Relaxed structures: amorphous C59B18N18Si5 at 2.186 g/cm³

A learned potential made each cell by melting and quenching, and DFT then relaxed it at 0 K.

A cell of the glass, at a fixed density (18 B, 59 C, 18 N and 5 Si atoms), relaxed in r2SCAN+rVV10:
100
Lattice="9.9474 0 0 0 9.9474 0 0 0 9.9474" pbc="T T T"
C 5.921 5.717 0.003
B 6.735 0.958 0.067
C 6.884 6.715 0.148
C 9.194 0.51 0.217
N 5.299 0.564 0.189
C 2.203 3.039 0.164
C 0.329 1.371 0.579
C 7.98 0.629 0.97
N 9.267 6.295 1.048
C 4.414 4.445 1.136
B 0.535 7.163 1.091
C 5.791 4.92 1.171
B 7.841 6.079 1.313
C 2.37 3.209 1.541
Si 4.647 9.753 1.602
N 4.01 8.134 1.831
C 0.388 1.834 1.912
N 3.637 3.688 1.968
C 6.894 4.976 2.061
C 1.279 8.007 2.076
C 8.088 1.043 2.26
C 1.328 2.768 2.444
B 2.797 7.583 2.404
N 5.976 9.08 2.513
N 3.924 0.935 2.646
B 5.136 7.929 2.742
C 9.302 1.481 2.785
N 6.154 2.72 2.887
Si 4.498 2.529 2.96
C 6.83 4.034 3.176
C 1.424 8.691 3.218
B 6.949 1.416 3.321
C 6.653 9.813 3.387
C 2.899 6.515 3.528
C 1.065 3.327 3.711
C 5.164 7.017 3.951
B 3.51 0.982 4.067
C 9.156 1.966 4.101
N 1.905 4.353 4.098
B 1.673 5.773 4.06
C 4.093 6.133 4.173
C 1.958 9.067 4.321
N 7.253 4.258 4.375
N 3.702 2.367 4.47
C 7.413 9.198 4.453
C 0.056 2.912 4.625
C 7.828 1.567 4.666
C 0.502 6.412 4.693
C 6.161 7.048 4.893
C 7.344 7.827 4.857
C 3.015 9.739 4.95
Si 3.019 3.746 5.234
C 7.896 0.228 5.304
C 4.118 5.234 5.303
C 9.543 6.94 5.315
Si 7.179 3.009 5.555
C 8.245 7.159 5.684
C 6.177 6.197 6.041
B 9.749 3.288 6.145
C 3.594 9.251 6.136
C 5.039 5.433 6.329
C 5.63 2.519 6.524
B 5.3 1.101 6.649
C 7.498 6.274 6.579
C 4.951 9.591 6.556
N 8.416 3.222 6.729
C 8.172 9.919 6.719
C 2.305 3.392 6.85
C 0.928 3.208 7.231
B 2.768 8.451 7.173
C 5.836 8.86 7.392
C 7.219 9.245 7.504
C 9.253 0.364 7.628
C 5.099 3.362 7.6
C 4.879 4.736 7.632
C 8.205 5.826 7.625
N 1.365 8.565 7.576
B 3.333 3.722 7.827
B 0.828 9.869 7.871
Si 8.571 2.204 8.123
N 3.179 7.44 8.134
B 5.71 2.084 8.226
C 0.406 2.743 8.439
N 5.651 7.892 8.373
N 9.023 5.653 8.469
B 4.451 7.028 8.535
B 1.769 7.528 8.574
N 3.163 0.696 8.74
C 1.908 0.888 8.697
C 7.744 8.853 8.765
N 7.026 1.909 8.933
B 4.499 1.045 9.006
C 4.79 5.565 8.998
C 8.941 9.676 8.957
C 6.836 7.808 9.224
C 3.02 3.83 9.296
C 1.23 2.04 9.496
B 9.697 6.221 9.6
N 1.015 6.897 9.621
C 3.887 4.746 9.843

A cell of the glass, at a fixed density (18 B, 59 C, 18 N and 5 Si atoms), relaxed in r2SCAN+rVV10:
100
Lattice="9.9474 0 0 0 9.9474 0 0 0 9.9474" pbc="T T T"
C 1.779 1.574 0.056
C 2.229 0.253 0.166
C 9.841 2.959 0.384
C 7.863 6.471 0.449
C 1.118 9.331 0.505
C 8.941 7.453 0.667
N 5.069 2.933 0.863
C 9.474 4.21 0.867
C 0.843 2.117 0.991
B 6.053 2.112 1.276
Si 5.349 4.443 1.405
B 3.54 6.668 1.453
C 9.921 7.188 1.608
B 1.04 8.295 1.613
N 6.978 1.335 1.753
B 7.219 6.21 1.848
C 0.153 4.61 2.066
N 4.173 5.488 2.095
N 6.81 4.844 2.178
C 1.112 2.188 2.391
C 0.051 5.999 2.508
N 1.914 8.434 2.745
B 7.643 0.829 2.83
C 0.877 3.557 2.836
B 2.798 7.33 2.823
N 7.03 7.021 3.058
C 1.727 1.197 3.299
Si 7.522 8.691 3.335
B 4.154 5.61 3.631
B 1.965 9.544 3.58
Si 6.745 5.448 3.797
C 0.067 6.167 3.938
N 8.231 1.46 3.972
C 1.379 3.886 4.089
N 3.261 6.688 4.057
C 9.085 8.478 4.3
C 2.318 1.69 4.461
N 5.186 4.945 4.471
N 6.247 9.357 4.595
B 0.493 4.927 4.713
C 9.685 7.261 4.719
C 2.135 3.016 4.871
N 2.601 9.217 4.931
C 8.85 0.935 5.014
C 5.575 0.237 5.104
N 7.416 4.526 5.097
B 3.118 0.569 5.185
C 9.309 9.513 5.157
B 6.041 4.117 5.349
Si 3.001 7.591 5.539
C 4.546 1.046 5.608
B 8.506 3.939 5.841
N 9.858 4.408 5.908
C 4.629 2.262 6.242
C 2.292 3.384 6.232
C 9.134 1.507 6.29
N 4.515 7.65 6.311
N 9.861 9.271 6.435
C 5.676 7.435 6.518
Si 0.2 7.48 6.536
C 5.849 2.974 6.575
N 6.884 7.264 6.666
C 8.295 2.66 6.788
B 1.024 3.962 6.817
N 1.855 6.921 6.78
C 3.51 2.966 6.982
C 9.647 0.524 7.143
C 6.937 2.127 7.087
C 5.537 3.979 7.645
C 4.166 4.209 7.643
B 2.116 5.747 7.735
N 9.107 6.695 7.718
B 7.675 6.95 7.823
C 6.69 1.014 7.978
C 3.261 2.008 8.189
C 8.52 3.221 8.173
C 3.588 5.354 8.194
C 0.946 4.793 8.257
C 5.405 0.399 8.381
C 1.012 3.282 8.412
C 6.426 4.694 8.417
B 9.53 5.517 8.425
C 7.827 0.438 8.626
C 4.064 0.893 8.629
B 9.419 0.846 8.69
C 7.825 4.308 8.744
C 2.107 2.354 8.875
C 9.628 2.585 8.899
C 5.4 8.98 8.888
C 4.462 6.128 9.044
C 5.839 5.81 9.11
C 6.564 8.322 9.21
C 6.888 6.874 9.298
C 7.713 9.128 9.258
C 4.12 8.564 9.48
C 3.41 9.846 9.501
C 9.918 9.64 9.758
B 8.511 5.054 9.939
C 3.901 7.222 9.943
C 8.872 8.689 9.917

A cell of the glass, at a fixed density (18 B, 59 C, 18 N and 5 Si atoms), relaxed in r2SCAN+rVV10:
100
Lattice="9.9474 0 0 0 9.9474 0 0 0 9.9474" pbc="T T T"
C 5.751 5.105 0.103
B 0.019 0.111 0.166
C 9.374 3.458 0.203
C 3.194 5.585 0.158
C 6.168 1.693 0.345
C 2.719 0.7 0.426
C 0.846 5.468 0.678
C 3.999 9.775 0.73
C 6.043 2.874 0.891
B 9.386 8.74 1.079
C 8.04 5.103 1.212
B 9.322 6.117 1.212
C 6.635 8.028 1.243
B 3.907 3.428 1.304
N 8.602 3.679 1.326
C 5.586 4.112 1.286
C 2.959 4.67 1.267
N 9.186 7.488 1.603
C 4.183 8.797 1.699
N 1.708 4.715 1.803
C 7.918 8.298 1.934
B 2.872 1.161 1.965
C 5.397 8.042 1.985
N 3.653 2.319 2.282
Si 6.759 4.974 2.635
B 8.027 9.68 2.56
N 8.054 1.018 2.726
C 3.033 8.734 2.652
Si 8.531 2.658 2.779
C 2.308 9.933 2.845
C 5.219 7.137 3.096
N 0.179 2.571 3.412
Si 1.309 3.898 3.446
C 2.818 7.572 3.483
N 7.449 3.721 3.62
N 6.216 6.277 3.625
C 1.202 0.019 3.733
C 3.986 6.787 3.686
Si 4.001 2.671 3.959
C 1.546 7.496 4.124
B 0.373 1.27 4.209
N 5.069 3.988 4.284
C 0.839 8.708 4.272
N 2.449 3.016 4.424
B 6.358 3.274 4.41
Si 4.918 5.647 4.84
C 1.18 5.118 4.917
C 0.824 6.484 4.935
C 4.846 1.474 5.033
C 6.195 1.927 5.138
C 9.75 8.477 5.221
C 9.386 0.917 5.444
C 2.03 3.09 5.744
C 9.696 7.077 5.663
C 9.044 9.531 5.742
C 4.305 0.579 5.938
C 7.104 1.341 5.97
C 8.514 1.827 6.123
C 1.474 4.409 6.074
C 2.983 0.715 6.481
C 2.112 1.932 6.512
N 4.928 5.884 6.47
N 6.782 0.131 6.588
C 8.726 6.666 6.699
B 7.917 9.144 6.703
B 5.357 9.725 6.745
C 8.904 2.909 6.916
C 7.982 3.992 7.237
C 8.044 7.769 7.343
C 6.652 3.687 7.461
C 1.413 4.947 7.467
C 8.278 5.436 7.515
C 1.244 1.798 7.619
C 2.58 9.848 7.563
B 4.345 6.209 7.672
N 5.513 3.521 7.769
N 3.091 7.161 7.75
B 3.422 8.536 7.8
C 0.162 2.773 7.893
N 4.89 8.903 7.857
B 2.014 6.263 8.174
C 1.606 0.638 8.313
C 0.759 4.104 8.341
C 7.497 7.329 8.573
B 4.487 3.878 8.73
C 7.644 5.952 8.668
B 5.444 9.691 8.918
B 9.349 2.285 9.22
C 4.488 5.432 9.2
N 6.835 9.599 9.308
C 3.663 3.006 9.607
B 6.967 8.21 9.649
N 1.419 0.381 9.712
N 8.89 0.983 9.653
C 3.64 1.642 9.678
C 0.379 4.345 9.714
B 7.424 0.818 9.819
C 1.951 6.096 9.753
C 4.868 0.872 9.881
C 7.101 5.312 9.877

A cell of the glass, at a fixed density (18 B, 59 C, 18 N and 5 Si atoms), relaxed in r2SCAN+rVV10:
100
Lattice="9.9474 0 0 0 9.9474 0 0 0 9.9474" pbc="T T T"
C 3.912 8.355 0.133
Si 7.226 1.739 0.223
C 0.3 9.046 0.368
N 8.816 1.758 0.544
C 1.701 9.071 0.605
C 5.091 3.088 0.89
N 0.941 2.999 1.067
C 3.94 5.531 1.195
B 9.335 6.866 1.234
B 9.382 2.744 1.331
C 9.284 8.348 1.282
N 6.285 2.557 1.38
C 3.643 8.07 1.645
B 1.76 2.13 1.693
Si 6.865 6.447 1.86
C 2.229 8.758 1.869
B 4.656 4.324 1.986
C 3.383 6.55 1.971
N 6.101 4.991 2.231
N 8.59 6.1 2.249
N 8.73 3.619 2.314
C 6.296 8.173 2.415
C 4.931 8.644 2.465
C 8.825 8.947 2.528
N 2.433 1.494 2.614
Si 7.021 3.601 2.582
B 9.309 4.895 2.729
C 7.367 9.026 2.945
C 1.438 8.841 3.039
C 2.53 6.334 3.138
C 9.936 9.529 3.254
C 4.631 9.785 3.258
B 3.218 0.542 3.411
N 4.207 3.719 3.417
C 2.085 5.01 3.576
C 2.849 3.795 3.762
C 0.632 4.763 3.777
B 1.717 7.538 3.818
C 7.01 0.134 3.875
C 5.567 0.436 4.145
C 9.546 0.64 4.125
B 2.181 2.296 4.081
B 5.185 2.876 4.233
N 6.655 3.109 4.191
C 8.127 0.921 4.339
C 0.501 1.813 4.744
B 7.895 2.383 4.66
C 3.157 1.219 4.84
C 9.393 2.908 4.864
C 0.119 4.178 4.969
C 4.702 1.566 5.068
N 1.01 7.312 5.115
B 9.589 7.198 5.277
N 8.333 6.989 5.501
B 7.107 6.522 5.803
C 2.389 0.736 6.015
C 1.086 1.329 6.1
N 5.925 6.05 6.107
B 1.938 6.744 6.115
N 3.267 7.346 6.394
B 0.298 4.691 6.463
C 4.815 1.93 6.601
N 1.436 5.58 6.827
B 3.764 8.586 6.992
C 2.895 9.858 7.033
N 3.882 2.757 7.075
Si 4.668 6.54 7.086
C 0.354 1.226 7.281
C 6.701 0.319 7.391
C 8.883 1.694 7.438
C 5.815 1.444 7.456
C 9.09 4.276 7.481
C 8.343 3.014 7.577
C 8.087 0.568 7.694
C 6.39 8.964 7.827
C 5.107 8.224 7.908
C 8.349 5.189 8.246
C 0.861 0.316 8.278
C 7.079 3.274 8.299
Si 2.167 5.142 8.314
C 2.217 9.751 8.289
N 3.809 5.683 8.378
C 8.616 9.424 8.405
B 3.656 2.964 8.504
C 7.577 8.494 8.532
C 6.065 2.208 8.729
C 7.025 4.66 8.67
N 2.353 3.533 8.905
C 8.767 6.326 9.01
C 9.856 9.542 9.065
C 7.631 7.301 9.221
C 6.071 5.445 9.364
C 5.021 7.891 9.385
C 4.846 2.779 9.481
C 2.689 9.083 9.514
N 0.955 5.257 9.61
B 4.508 5.453 9.641
C 6.343 6.852 9.734
B 1.402 3.87 9.938
C 9.854 6.148 9.863

A cell of the glass, at a fixed density (18 B, 59 C, 18 N and 5 Si atoms), relaxed in r2SCAN+rVV10:
100
Lattice="9.9474 0 0 0 9.9474 0 0 0 9.9474" pbc="T T T"
N 0.999 3.433 0.026
C 7.062 8.613 0.119
B 2.361 2.954 0.241
C 3.782 6.706 0.295
C 3.701 9.501 0.328
C 3.632 0.948 0.382
N 8.244 2.357 0.455
C 7.371 5.617 0.796
C 5.177 4.711 0.861
C 8.28 6.722 0.907
Si 9.793 2.497 1.02
N 0.484 0.942 1.164
C 4.551 8.814 1.207
C 4.149 1.856 1.42
C 4.382 7.413 1.43
C 3.343 3.016 1.463
C 6.882 8.894 1.532
C 6.228 5.519 1.577
C 5.64 9.471 1.919
C 4.271 4.045 2.068
B 0.667 0.163 2.152
C 8.497 7.221 2.178
C 5.201 1.89 2.419
C 7.9 8.459 2.486
N 9.854 3.269 2.564
B 2.854 4.067 2.849
C 5.608 0.645 2.856
B 0.348 4.631 2.85
C 4.181 7.064 2.922
N 1.705 5.027 2.964
C 5.202 3.333 3.111
C 2.941 7.626 3.199
N 0.936 9.261 3.181
Si 6.227 5.112 3.378
B 2.391 9.022 3.436
Si 8.956 5.947 3.557
N 4.891 6.305 3.848
N 8.078 8.872 3.799
B 9.578 2.744 3.862
Si 1.827 6.383 4.076
C 5.785 0.097 4.205
C 3.067 3.247 4.182
N 7.602 5.254 4.293
Si 9.758 8.616 4.315
N 3.062 9.929 4.333
N 8.406 1.991 4.437
C 4.442 3.123 4.43
N 0.218 6.955 4.47
B 7.041 9.385 4.711
B 4.425 9.884 4.893
C 0.677 2.615 5.021
B 9.602 1.359 5.155
C 2.122 2.834 5.17
B 4.267 6.453 5.192
B 7.754 2.772 5.468
N 2.857 6.088 5.459
B 2.641 9.572 5.731
C 9.815 9.848 5.749
C 4.951 2.979 5.763
N 6.329 3.011 6.113
C 7.326 9.232 6.301
C 1.213 9.36 6.272
N 4.054 9.442 6.278
C 0.104 2.57 6.534
C 2.571 2.726 6.504
N 4.63 7.022 6.525
C 8.772 3.088 6.65
B 4.998 8.447 6.717
C 8.728 9.415 6.701
C 3.925 3.048 6.82
B 3.221 6.59 6.762
N 6.393 8.905 7.225
B 1.421 2.102 7.372
C 6.614 3.389 7.42
C 0.912 8.717 7.636
C 8 3.669 7.685
C 9.317 8.813 7.788
C 1.066 7.244 7.972
C 4.264 3.613 8.09
C 2.351 6.584 8.153
C 5.631 3.62 8.404
C 9.831 6.662 8.408
C 1.904 1.014 8.505
C 2.232 5.157 8.566
C 8.871 7.72 8.613
C 1.851 9.554 8.558
C 8.294 4.632 8.653
C 9.608 5.284 8.682
N 6.782 0.869 8.808
B 6.634 9.468 8.754
C 3.512 4.57 8.917
B 0.921 4.508 9.02
C 3.001 7.415 9.291
C 2.796 8.811 9.374
C 2.726 1.611 9.496
C 6.046 4.152 9.622
C 7.258 4.831 9.59
B 7.512 1.582 9.677
C 8.065 7.681 9.752
C 4.147 5.37 9.942

A cell of the glass, at a fixed density (18 B, 59 C, 18 N and 5 Si atoms), relaxed in r2SCAN+rVV10:
100
Lattice="9.9474 0 0 0 9.9474 0 0 0 9.9474" pbc="T T T"
B 4.033 9.553 0.072
C 1.711 6.154 0.157
C 1.401 1.106 0.378
C 0.953 7.419 0.463
Si 7.713 3.923 0.779
C 1.865 8.526 0.865
C 0.893 9.741 0.945
N 7.108 0.854 1.064
C 1.504 3.411 1.14
B 9.517 7.099 1.118
N 7.34 5.525 1.309
C 1.218 2.085 1.426
N 4.454 9.638 1.427
C 2.033 5.711 1.593
C 2.722 8.036 1.986
Si 6.005 0.084 2.122
B 7.059 1.917 2.118
C 1.729 4.431 2.085
C 3.935 8.614 2.215
N 7.765 3.153 2.347
C 0.322 0.169 2.368
C 2.563 6.69 2.418
N 8.981 7.076 2.407
B 8.024 5.993 2.52
C 0.602 1.533 2.619
N 6.005 1.496 3.047
C 4.847 8.054 3.164
C 6.096 8.666 3.349
C 9.523 9.394 3.314
B 9.454 7.859 3.533
B 7.343 3.969 3.555
B 1.617 4.333 3.62
C 3.191 6.291 3.629
N 7.964 5.304 3.784
C 0.187 2.161 3.873
C 4.366 7.021 3.972
B 5.502 2.291 4.076
C 0.555 3.473 4.291
C 8.827 0.15 4.379
N 6.282 3.505 4.396
C 2.59 5.261 4.376
C 6.746 8.514 4.613
C 9.27 1.435 4.77
N 4.277 2.376 4.893
N 9.71 7.301 4.899
C 5.068 6.746 5.125
C 7.79 9.439 5.148
Si 8.94 5.697 5.241
C 9.8 4.066 5.414
C 6.141 7.596 5.511
Si 5.038 3.823 5.565
C 3.081 5.142 5.713
B 3.386 1.654 5.77
B 0.447 8.221 5.786
C 4.492 5.661 5.917
C 8.934 1.94 6.107
N 2.048 2.016 6.286
C 9.128 3.342 6.405
N 1.07 9.085 6.531
C 7.731 9.791 6.525
N 3.705 0.46 6.602
C 2.559 4.578 6.911
N 8.267 5.669 6.906
C 8.365 1.033 7.001
C 6.46 7.684 6.973
Si 1.977 0.46 7.171
B 1.954 3.155 7.162
C 5.142 3.461 7.351
C 4.689 5.864 7.403
C 6.862 9.083 7.423
B 4.674 0.754 7.604
B 8.604 4.342 7.582
B 7.509 6.666 7.607
C 5.198 7.233 7.648
C 5.311 2.19 7.941
B 3.239 5.529 7.973
C 5.327 4.68 8.055
C 4.448 8.116 8.3
C 8.367 1.085 8.48
N 1.632 2.747 8.583
C 6.323 9.684 8.567
C 4.886 9.48 8.729
C 1.656 1.386 8.958
C 3.285 7.679 9.034
C 6.044 2.247 9.146
N 8.64 4.313 9.091
N 7.547 6.781 9.092
C 9.096 0.3 9.164
C 2.831 6.398 9.151
C 5.869 4.73 9.325
C 9.527 5.401 9.326
B 6.911 0.962 9.463
C 0.875 5.139 9.48
C 8.903 6.79 9.512
B 1.426 3.719 9.598
C 9.789 7.93 9.598
N 2.814 8.776 9.735
C 6.259 3.446 9.802
B 6.779 5.904 9.943
C 9.731 9.326 9.888
